Relaxed structures: Fddd TiSi2(001) on P63/mmc Mg(0001)

3 cells of TiSi2(001) on 7 of Mg(0001), with [310] along [5-4-10]; the film is strained by +1.0% and +0.5% in the plane and +0.0% along its normal. The learned potential PET-MAD placed the film on the substrate, for up to three pairs of terminations. DFT then relaxed up to 6 Å on each side of the interface, with the rest of the substrate held and the rest of the film rigid, and the same atoms of each slab alone.

The interface (35 Mg, 36 Si and 18 Ti atoms), relaxed in r2SCAN+rVV10:
89
Lattice="-1.5709 8.1625 0 -6.2835 -5.4417 0 0 0 38.4" pbc="T T F"
Mg -6.283 -1.814 7.537
Mg -3.142 -1.814 7.537
Mg -4.713 0.907 7.537
Mg -1.571 0.907 7.537
Mg -6.283 3.628 7.537
Mg -3.142 3.628 7.537
Mg -1.571 6.349 7.537
Mg -6.282 -3.629 10.153
Mg -4.711 -0.908 10.153
Mg -1.57 -0.908 10.153
Mg -6.282 1.813 10.153
Mg -3.14 1.813 10.153
Mg -4.711 4.534 10.153
Mg -1.57 4.534 10.153
Mg -6.284 -1.814 12.75
Mg -3.142 -1.814 12.75
Mg -4.713 0.907 12.75
Mg -1.571 0.907 12.75
Mg -6.284 3.628 12.75
Mg -3.142 3.628 12.75
Mg -1.571 6.349 12.75
Mg -6.269 -3.606 15.317
Mg -4.764 -0.878 15.296
Mg -1.593 -0.903 15.273
Mg -6.321 1.835 15.343
Mg -3.178 1.823 15.328
Mg -4.723 4.54 15.305
Mg -1.612 4.54 15.318
Mg -3.185 -1.689 17.805
Mg -1.473 0.81 17.776
Mg -6.416 -1.799 17.943
Mg -1.671 6.285 17.902
Mg -4.69 0.961 17.96
Mg -6.166 3.613 17.978
Mg -3.174 3.598 17.961
Si -1.296 -0.81 20.193
Si -3.733 -0.111 20.289
Si -4.47 2.627 20.276
Si -2.09 4.646 20.252
Ti -3.313 -2.804 20.409
Ti -6.425 0.919 20.415
Ti -1.755 1.903 20.383
Si -5.426 -4.47 20.462
Si -5.946 -1.833 20.507
Ti -3.31 3.64 22.396
Si -4.396 -3.624 22.524
Si -2.206 -1.815 22.454
Ti -4.856 -0.892 22.519
Ti -0.184 -0.01 22.494
Si -2.836 0.917 22.457
Si -5.358 1.805 22.506
Si -0.667 2.717 22.53
Si -1.25 5.471 22.505
Si -4.573 -2.279 24.623
Ti -2.521 -0.448 24.612
Si -5.179 0.478 24.623
Si -0.467 1.373 24.619
Si -3.006 2.273 24.587
Ti -5.663 3.175 24.636
Ti -0.953 4.093 24.636
Si -3.61 4.999 24.587
Si -1.438 6.792 24.619
Ti -5.663 -3.169 26.728
Si -3.607 -1.353 26.73
Si -6.152 -0.448 26.731
Si -1.44 0.459 26.731
Ti -4.092 1.365 26.728
Si -6.748 2.275 26.73
Si -2.036 3.182 26.73
Si -4.582 4.087 26.731
Ti -2.521 5.9 26.728
Si -5.386 -4.55 28.826
Si -5.943 -1.787 28.828
Si -1.23 -0.88 28.828
Si -3.815 -0.015 28.826
Si -4.372 2.748 28.828
Si -2.244 4.52 28.826
Ti -3.308 -2.715 28.865
Ti -6.45 0.913 28.865
Ti -1.737 1.82 28.865
Si -4.456 -3.699 30.93
Si -2.154 -1.735 30.932
Ti -4.877 -0.899 30.944
Ti -0.164 0.008 30.944
Si -2.885 0.836 30.93
Si -5.295 1.893 30.932
Si -0.583 2.8 30.932
Ti -3.306 3.636 30.944
Si -1.314 5.371 30.93

The strained slab of Fddd TiSi2(001) alone (36 Si and 18 Ti atoms), relaxed in r2SCAN+rVV10:
54
Lattice="-1.5709 8.1625 0 -6.2835 -5.4417 0 0 0 24" pbc="T T F"
Si -5.265 -4.417 6.724
Ti -3.312 -2.703 6.725
Si -6.069 -1.897 6.723
Si -1.357 -0.991 6.723
Si -3.694 0.118 6.724
Ti -6.453 0.925 6.725
Ti -1.741 1.832 6.725
Si -4.498 2.637 6.723
Si -2.123 4.652 6.724
Si -4.382 -3.594 8.845
Si -2.242 -1.814 8.846
Ti -4.883 -0.89 8.767
Ti -0.17 0.017 8.767
Si -2.811 0.94 8.845
Si -5.384 1.814 8.846
Si -0.671 2.721 8.846
Ti -3.312 3.644 8.767
Si -1.24 5.475 8.845
Si -4.586 -2.246 10.938
Si -5.18 0.465 10.938
Si -0.467 1.372 10.938
Si -3.015 2.289 10.938
Si -3.609 5 10.938
Si -1.444 6.824 10.938
Ti -2.527 -0.437 10.951
Ti -5.668 3.191 10.951
Ti -0.956 4.098 10.951
Ti -5.667 -3.159 13.045
Si -3.611 -1.343 13.047
Si -6.156 -0.437 13.047
Si -1.444 0.469 13.047
Ti -4.096 1.376 13.045
Si -6.753 2.285 13.047
Si -2.04 3.192 13.047
Si -4.585 4.097 13.047
Ti -2.525 5.911 13.045
Si -5.39 -4.539 15.143
Si -5.947 -1.777 15.145
Si -1.234 -0.87 15.145
Si -3.819 -0.004 15.143
Si -4.376 2.758 15.145
Si -2.248 4.53 15.143
Ti -3.312 -2.704 15.182
Ti -6.454 0.923 15.182
Ti -1.741 1.83 15.182
Si -4.46 -3.688 17.247
Si -2.158 -1.724 17.249
Si -2.889 0.846 17.247
Si -5.299 1.903 17.249
Si -0.587 2.811 17.249
Si -1.318 5.381 17.247
Ti -4.881 -0.888 17.261
Ti -0.168 0.019 17.261
Ti -3.31 3.647 17.261
